Relaxed structures: P63/mmc Zr(0001) on P-3m1 HfTe2(0001)

13 cells of Zr(0001) on 9 of HfTe2(0001), with [2-750] along [11-20]; the film is strained by +1.9% and +1.9% in the plane and −1.1% along its normal. The learned potential PET-MAD placed the film on the substrate, for up to three pairs of terminations. DFT then relaxed up to 6 Å on each side of the interface, with the rest of the substrate held and the rest of the film rigid, and the same atoms of each slab alone.

The interface (Hf18Te36Zr65), relaxed in r2SCAN+rVV10:
119
Lattice="11.8922 0 0 -5.9461 10.2989 0 0 0 35.84" pbc="T T F"
Te 1.979 1.141 6.591
Te 5.943 1.141 6.591
Te 9.907 1.141 6.591
Te -0.003 4.574 6.591
Te 3.961 4.574 6.591
Te 7.925 4.574 6.591
Te -1.985 8.007 6.591
Te 1.979 8.007 6.591
Te 5.943 8.007 6.591
Hf 1.978 3.424 8.345
Hf 5.942 3.424 8.345
Hf 9.906 3.424 8.345
Hf -0.004 6.857 8.345
Hf 3.96 6.857 8.345
Hf 7.924 6.857 8.345
Hf -1.986 10.29 8.345
Hf 1.978 10.29 8.345
Hf 5.942 10.29 8.345
Te -0.004 2.288 10.093
Te 3.96 2.288 10.093
Te 7.925 2.288 10.093
Te -1.986 5.721 10.093
Te 1.978 5.721 10.093
Te 5.942 5.721 10.093
Te -3.968 9.154 10.093
Te -0.004 9.154 10.093
Te 3.96 9.154 10.093
Te 9.904 1.142 13.272
Te 1.97 7.912 13.337
Te -1.978 8.01 13.291
Te 2.089 1.175 13.357
Te 6 1.217 13.371
Te 0.04 4.519 13.38
Te 3.964 4.578 13.395
Te 7.861 4.655 13.352
Te 5.863 8.007 13.378
Hf 0.045 0.061 14.963
Hf 9.833 3.429 14.965
Hf -0.078 6.833 15.039
Hf -3.961 6.995 15.042
Hf -1.855 10.238 15.038
Hf 2.015 10.204 14.974
Hf 2.055 3.401 15.144
Hf 5.949 3.522 15.148
Hf 3.886 6.819 15.159
Te -2.139 5.635 16.833
Te -3.95 9.35 16.835
Te 4.147 2.227 16.931
Te 7.957 2.159 16.858
Te -0.118 2.328 16.858
Te 1.831 5.593 16.942
Te 5.922 5.909 16.931
Te 0.157 9.064 16.857
Te 4.069 9.236 16.871
Zr 3.969 4.573 19.017
Zr 8.37 0.013 19.076
Zr -0.197 0.364 19.072
Zr 9.703 3.059 19.075
Zr 6.23 2.407 19.247
Zr 0.962 3.704 19.251
Zr 4.745 7.62 19.259
Zr 2.979 1.234 19.366
Zr 7.37 5.38 19.363
Zr 1.589 7.131 19.359
Zr -1.391 6.291 19.515
Zr -3.75 8.391 19.527
Zr -0.747 9.379 19.555
Zr 9.93 1.155 21.645
Zr 6.731 0.446 21.723
Zr 1.125 1.86 21.704
Zr 4.359 2.763 21.67
Zr 7.754 3.481 21.707
Zr -0.991 4.279 21.711
Zr 2.206 5.168 21.673
Zr 5.358 5.823 21.675
Zr 3.043 8.412 21.703
Zr 6.19 9.043 21.718
Zr -3.331 6.624 21.905
Zr -0.088 7.525 21.916
Zr -2.504 9.886 21.914
Zr -0.139 0.61 24.291
Zr 3.062 1.402 24.291
Zr 6.264 2.194 24.291
Zr 9.466 2.987 24.291
Zr 0.775 3.779 24.291
Zr 3.977 4.571 24.291
Zr 7.179 5.363 24.291
Zr -1.511 6.155 24.291
Zr 1.69 6.948 24.291
Zr 4.892 7.74 24.291
Zr -3.798 8.532 24.291
Zr -0.597 9.324 24.291
Zr 2.605 10.117 24.291
Zr 6.723 0.348 26.881
Zr 9.925 1.141 26.881
Zr 1.234 1.933 26.881
Zr 4.436 2.725 26.881
Zr 7.638 3.517 26.881
Zr -1.053 4.31 26.881
Zr 2.149 5.102 26.881
Zr 5.351 5.894 26.881
Zr -3.339 6.686 26.881
Zr -0.138 7.479 26.881
Zr 3.064 8.271 26.881
Zr 6.266 9.063 26.881
Zr -2.425 9.855 26.881
Zr -0.146 0.609 29.283
Zr 3.055 1.402 29.283
Zr 6.257 2.194 29.283
Zr 9.459 2.986 29.283
Zr 0.769 3.778 29.283
Zr 3.97 4.571 29.283
Zr 7.172 5.363 29.283
Zr -1.519 6.155 29.283
Zr 1.683 6.947 29.283
Zr 4.885 7.739 29.283
Zr -3.805 8.532 29.283
Zr -0.604 9.324 29.283
Zr 2.598 10.116 29.283

The strained slab of P63/mmc Zr(0001) alone (Zr65), relaxed in r2SCAN+rVV10:
65
Lattice="11.8922 0 0 -5.9461 10.2989 0 0 0 23.04" pbc="T T F"
Zr -0.124 0.627 6.553
Zr 3.078 1.419 6.553
Zr 6.279 2.211 6.553
Zr 9.481 3.004 6.553
Zr 0.791 3.796 6.553
Zr 3.992 4.588 6.553
Zr 7.194 5.38 6.553
Zr -1.496 6.173 6.553
Zr 1.706 6.965 6.553
Zr 4.907 7.757 6.553
Zr -3.783 8.549 6.553
Zr -0.581 9.341 6.553
Zr 2.62 10.134 6.553
Zr 6.736 0.359 8.931
Zr 9.938 1.152 8.931
Zr 1.248 1.944 8.931
Zr 4.449 2.736 8.931
Zr 7.651 3.528 8.931
Zr -1.039 4.321 8.931
Zr 2.163 5.113 8.931
Zr 5.364 5.905 8.931
Zr -3.326 6.697 8.931
Zr -0.125 7.49 8.931
Zr 3.077 8.282 8.931
Zr 6.279 9.074 8.931
Zr -2.411 9.866 8.931
Zr -0.135 0.622 11.515
Zr 3.067 1.414 11.515
Zr 6.269 2.206 11.515
Zr 9.47 2.998 11.515
Zr 0.78 3.791 11.515
Zr 3.982 4.583 11.515
Zr 7.184 5.375 11.515
Zr -1.507 6.167 11.515
Zr 1.695 6.96 11.515
Zr 4.897 7.752 11.515
Zr -3.794 8.544 11.515
Zr -0.592 9.336 11.515
Zr 2.61 10.128 11.515
Zr 6.728 0.36 14.105
Zr 9.929 1.153 14.105
Zr 1.239 1.945 14.105
Zr 4.441 2.737 14.105
Zr 7.643 3.529 14.105
Zr -1.048 4.321 14.105
Zr 2.154 5.114 14.105
Zr 5.356 5.906 14.105
Zr -3.335 6.698 14.105
Zr -0.133 7.49 14.105
Zr 3.069 8.283 14.105
Zr 6.27 9.075 14.105
Zr -2.42 9.867 14.105
Zr -0.142 0.621 16.507
Zr 3.06 1.413 16.507
Zr 6.262 2.206 16.507
Zr 9.463 2.998 16.507
Zr 0.773 3.79 16.507
Zr 3.975 4.582 16.507
Zr 7.177 5.375 16.507
Zr -1.514 6.167 16.507
Zr 1.688 6.959 16.507
Zr 4.89 7.751 16.507
Zr -3.801 8.543 16.507
Zr -0.599 9.336 16.507
Zr 2.602 10.128 16.507
